Relaxed crystal structures

BaCu5As3 (Cmcm), relaxed in r2SCAN:
{"group": "Cmcm", "cell": {"a": 4.006, "b": 12.549, "c": 12.32}, "sites": [["Ba", "4c", 0, 0.1686, 0.25], ["Cu", "4a", 0, 0, 0], ["Cu", "8f", 0, 0.1847, 0.5652], ["Cu", "8f", 0, 0.4488, 0.1463], ["As", "4c", 0, 0.8882, 0.25], ["As", "8f", 0, 0.3769, 0.5424]]}

Hf5BAs3 (P63/mcm), relaxed in r2SCAN:
{"group": "P6_3/mcm", "cell": {"a": 7.961, "c": 5.535}, "sites": [["Hf", "4d", "1/3", "2/3", 0], ["Hf", "6g", 0.244, 0, 0.25], ["As", "6g", 0.6017, 0, 0.25], ["B", "2b", 0, 0, 0]]}

Hf5CuAs3 (P63/mcm), relaxed in r2SCAN:
{"group": "P6_3/mcm", "cell": {"a": 8.141, "c": 5.525}, "sites": [["Hf", "4d", "1/3", "2/3", 0], ["Hf", "6g", 0.2722, 0, 0.25], ["As", "6g", 0.617, 0, 0.25], ["Cu", "2b", 0, 0, 0]]}

Hf5GaAs3 (P63/mcm), relaxed in r2SCAN:
{"group": "P6_3/mcm", "cell": {"a": 8.219, "c": 5.552}, "sites": [["Hf", "4d", "1/3", "2/3", 0], ["Hf", "6g", 0.2771, 0, 0.25], ["As", "6g", 0.6116, 0, 0.25], ["Ga", "2b", 0, 0, 0]]}

Ta5WAs3 (Pnnm), relaxed in r2SCAN:
{"group": "Pnnm", "cell": {"a": 11.785, "b": 14.761, "c": 3.465}, "sites": [["Ta", "4g", 0.1378, 0.0199, 0], ["Ta", "4g", 0.0792, 0.2551, 0], ["Ta", "4g", 0.5861, 0.0802, 0], ["W", "4g", 0.4733, 0.3924, 0], ["Ta", "4g", 0.8063, 0.2035, 0], ["Ta", "4g", 0.8826, 0.4297, 0], ["As", "4g", 0.4201, 0.203, 0], ["As", "4g", 0.2477, 0.417, 0], ["As", "4g", 0.6865, 0.3498, 0]]}

Hf5TaAs3 (Pnnm), relaxed in r2SCAN:
{"group": "Pnnm", "cell": {"a": 12.231, "b": 15.246, "c": 3.685}, "sites": [["Hf", "4g", 0.1382, 0.0227, 0], ["Hf", "4g", 0.0942, 0.2555, 0], ["Hf", "4g", 0.5858, 0.075, 0], ["Ta", "4g", 0.4709, 0.3902, 0], ["Hf", "4g", 0.8153, 0.2034, 0], ["Hf", "4g", 0.884, 0.4184, 0], ["As", "4g", 0.4375, 0.2104, 0], ["As", "4g", 0.2466, 0.4155, 0], ["As", "4g", 0.6857, 0.3501, 0]]}

Ti5BAs3 (P63/mcm), relaxed in r2SCAN:
{"group": "P6_3/mcm", "cell": {"a": 7.56, "c": 5.178}, "sites": [["Ti", "4d", "1/3", "2/3", 0], ["Ti", "6g", 0.2437, 0, 0.25], ["As", "6g", 0.6034, 0, 0.25], ["B", "2b", 0, 0, 0]]}

Ti5BAs3 (P63/mcm), relaxed in revTPSS:
{"group": "P6_3/mcm", "cell": {"a": 7.514, "c": 5.145}, "sites": [["Ti", "4d", "1/3", "2/3", 0], ["Ti", "6g", 0.2454, 0, 0.25], ["As", "6g", 0.6033, 0, 0.25], ["B", "2b", 0, 0, 0]]}
